Relaxed surfaces of Y2NiAs2 (P63/mmc)

Miller indices refer to the conventional cell with roughly a = 4.1 Å, c = 14.3 Å. A slab's termination, or an adsorbate's site, needn't be the most stable one. Unless it was free, the lattice is the bulk crystal's, which may come from another functional.

A (10-14) slab (20 As, 10 Ni and 20 Y atoms), relaxed in r2SCAN:
50
Lattice="4.0792 0 0 0 20.1167 0 0 0 27.0337" pbc="T T F"
As 0 0.973 7.785
Y 0 18.112 8.171
Y 2.04 3.075 8.26
As 0 5.158 8.442
As 0 15.268 8.369
Ni 2.04 20.105 8.425
Y 2.04 7.192 8.918
Y 0 12.472 8.904
As 0 9.351 9.171
Ni 2.04 10.535 9.188
As 2.04 18.564 10.206
Y 2.04 15.495 10.361
Y 0 0.627 10.701
As 2.04 12.56 10.823
Ni 0 17.645 10.919
Ni 0 7.688 10.993
As 2.04 2.659 11.055
Y 0 4.675 11.354
Y 2.04 9.748 11.614
As 2.04 6.833 11.885
As 0 16.022 12.647
Y 0 13.03 12.952
Y 2.04 18.208 13.146
Ni 2.04 15.13 13.418
As 0 0.132 13.517
As 0 10.19 13.517
Ni 2.04 5.251 13.616
Y 2.04 2.173 13.887
Y 0 7.351 14.082
As 0 4.359 14.387
As 2.04 13.548 15.149
Y 2.04 10.633 15.419
Y 0 15.706 15.68
Ni 0 12.693 16.041
As 2.04 17.722 15.979
Ni 0 2.736 16.115
As 2.04 7.821 16.211
Y 0 19.754 16.333
Y 2.04 4.886 16.672
As 2.04 1.817 16.828
Ni 2.04 9.846 17.846
As 0 11.03 17.863
Y 0 7.909 18.13
Y 2.04 13.189 18.115
Ni 2.04 0.276 18.609
As 0 15.223 18.592
As 0 5.113 18.664
Y 2.04 17.306 18.774
Y 0 2.269 18.862
As 0 19.408 19.249

A (10-12) slab (16 As, 8 Ni and 16 Y atoms), relaxed in r2SCAN with the first 16 atoms held:
40
Lattice="4.0792 0 0 0 15.9662 0 0 0 28.4027" pbc="T T F"
As 2.04 5.982 12.089
Y 0 3.757 12.305
As 2.04 1.73 12.617
As 0 9.713 12.617
Y 0 15.668 12.93
As 2.04 13.444 13.145
Y 0 7.164 13.986
Ni 2.04 4.94 14.201
Ni 0 12.923 14.201
Y 2.04 10.698 14.417
As 0 4.419 15.257
Y 2.04 2.194 15.473
As 0 0.167 15.785
As 2.04 8.15 15.785
Y 2.04 14.105 16.098
As 0 11.881 16.313
Y 0 10.046 7.939
Ni 2.04 8.143 8.285
As 0 7.311 8.809
Y 2.04 5.197 9.247
As 2.04 11.314 9.331
As 0 3.201 9.358
Y 2.04 1.205 9.865
As 0 15.098 10.089
Y 2.04 8.716 10.875
Ni 0 6.504 11.044
Ni 2.04 14.365 10.962
Y 0 12.296 11.186
Y 2.04 5.567 17.217
Ni 0 3.497 17.441
Ni 2.04 11.359 17.359
Y 0 9.147 17.528
As 2.04 2.764 18.313
Y 0 0.692 18.538
As 2.04 14.662 19.045
As 0 6.549 19.071
Y 0 12.665 19.156
As 2.04 10.551 19.594
Ni 0 9.72 20.118
Y 2.04 7.817 20.464

A (11-28) slab (32 As, 16 Ni and 32 Y atoms), relaxed in r2SCAN:
80
Lattice="7.0654 0 0 0 21.7081 0 0 0 24.8819" pbc="T T F"
As 3.42 9.557 7.64
As 3.645 20.411 7.64
As 1.315 4.049 7.729
As 5.75 14.903 7.729
Y 2.247 6.939 7.852
Y 4.818 17.793 7.852
Y 2.658 1.386 7.974
Y 4.408 12.24 7.974
Ni 3.529 4.389 8.566
Ni 3.536 15.243 8.566
As 7.043 7.938 8.989
As 0.022 18.792 8.989
Ni 0.165 2.435 9.098
As 4.889 2.522 9.146
Y 1.235 10.556 9.144
Ni 6.9 13.289 9.098
As 2.177 13.376 9.146
Y 5.83 21.41 9.144
Y 6.133 5.225 9.186
Y 0.932 16.079 9.186
As 3.592 6.254 10.201
Y 4.651 8.994 10.184
As 3.473 17.108 10.201
Y 2.415 19.848 10.184
As 1.261 0.846 10.451
As 5.805 11.7 10.451
Y 2.223 3.702 10.613
Y 4.842 14.556 10.613
Ni 3.629 1.24 10.861
Ni 3.436 12.094 10.861
Y 1.22 7.486 11.59
Y 5.845 18.34 11.59
As 2.32 10.196 11.823
Ni 7.02 10.196 11.821
Ni 0.045 21.05 11.821
As 4.745 21.05 11.823
Y 6.06 2.112 11.911
As 7.021 4.92 11.906
Y 1.006 12.966 11.911
As 0.045 15.774 11.906
As 3.577 2.991 12.976
Y 4.538 5.799 12.971
As 3.488 13.845 12.976
Y 2.527 16.653 12.971
Ni 3.488 8.569 13.061
As 5.853 8.568 13.059
As 1.213 19.422 13.059
Ni 3.578 19.423 13.061
Y 2.313 0.424 13.292
Y 4.753 11.278 13.292
Ni 6.969 6.671 14.021
Ni 0.096 17.525 14.021
Y 1.31 4.209 14.269
Y 5.756 15.063 14.269
As 2.272 7.064 14.431
As 4.793 17.918 14.431
As 7.006 1.657 14.681
Y 1.118 9.771 14.698
As 0.059 12.511 14.681
Y 5.947 20.625 14.698
Y 4.465 2.685 15.696
As 5.71 5.388 15.736
Y 4.768 8.208 15.738
Y 2.6 13.539 15.696
As 1.356 16.242 15.736
Y 2.297 19.062 15.738
Ni 3.368 5.476 15.784
Ni 3.698 16.33 15.784
As 3.511 10.826 15.892
As 3.555 21.68 15.892
Ni 0.004 3.521 16.316
Ni 7.062 14.375 16.316
Y 0.875 6.524 16.908
Y 6.191 17.378 16.908
Y 1.286 0.972 17.03
Y 5.78 11.826 17.03
As 2.217 3.861 17.153
As 6.953 9.207 17.242
As 4.848 14.715 17.153
As 0.113 20.061 17.242

A (10-13) slab (32 As, 16 Ni and 32 Y atoms), relaxed in r2SCAN with the first 34 atoms held:
80
Lattice="8.1585 0 0 2.0396 17.8135 0 0 0 26.6578" pbc="T T F"
Y 4.079 12.96 11.383
Y 8.158 12.96 11.383
As 4.079 1.476 11.673
As 8.158 1.476 11.673
Y 2.04 3.703 11.856
Y 6.119 3.703 11.856
As 4.079 5.754 11.909
As 8.158 5.754 11.909
Y 2.04 7.805 11.962
Y 6.119 7.805 11.962
As 4.079 10.032 12.146
As 8.158 10.032 12.146
Y 2.04 16.361 12.435
Y 6.119 16.361 12.435
Ni 2.04 0.775 12.619
Ni 6.119 0.775 12.619
As 2.04 13.61 13.329
As 6.119 13.61 13.329
Ni 4.079 8.631 14.039
Ni 8.158 8.631 14.039
Y 2.04 10.858 14.222
Y 6.119 10.858 14.222
As 4.079 17.187 14.512
As 8.158 17.187 14.512
Y 4.079 1.601 14.696
Y 8.158 1.601 14.696
As 2.04 3.652 14.749
As 6.119 3.652 14.749
Y 4.079 5.703 14.802
Y 8.158 5.703 14.802
As 2.04 7.93 14.985
As 6.119 7.93 14.985
Y 4.079 14.259 15.275
Y 8.158 14.259 15.275
As 2.04 17.595 7.704
Ni 4.098 12.809 8.736
Ni 8.139 12.811 8.737
Y 6.118 14.761 8.713
Y 2.04 15.057 8.69
As 2.06 3.659 8.947
As 6.098 3.658 8.946
As 2.04 7.794 8.969
As 6.119 7.803 8.974
Y 4.082 5.739 9.095
Y 8.156 5.746 9.088
As 2.039 12.012 9.129
Y 4.065 9.772 9.216
Y 8.172 9.774 9.217
As 6.119 11.945 9.158
Y 1.882 0.757 9.529
Y 6.277 0.756 9.529
Ni 4.079 2.749 9.701
Ni 8.158 2.88 9.763
As 4.138 15.753 10.459
As 8.099 15.752 10.458
Ni 2.04 10.789 11.2
Ni 6.119 10.774 11.212
Ni 2.04 16.446 15.446
Ni 6.119 16.431 15.457
As 4.021 11.467 16.199
As 8.218 11.468 16.2
Ni 6.119 6.527 16.895
Ni 2.04 6.657 16.957
Y 4.237 8.649 17.129
Y 8.001 8.65 17.129
Y 4.093 17.448 17.442
Y 8.145 17.446 17.441
As 6.119 15.208 17.529
As 2.04 15.275 17.5
Y 2.037 3.667 17.563
Y 6.122 3.66 17.57
As 4.079 1.613 17.689
As 8.159 1.603 17.683
As 4.058 5.747 17.711
As 8.179 5.748 17.711
Y 2.041 12.459 17.945
Ni 4.06 14.41 17.921
Ni 8.178 14.409 17.92
Y 6.119 12.163 17.967
As 6.119 9.624 18.954
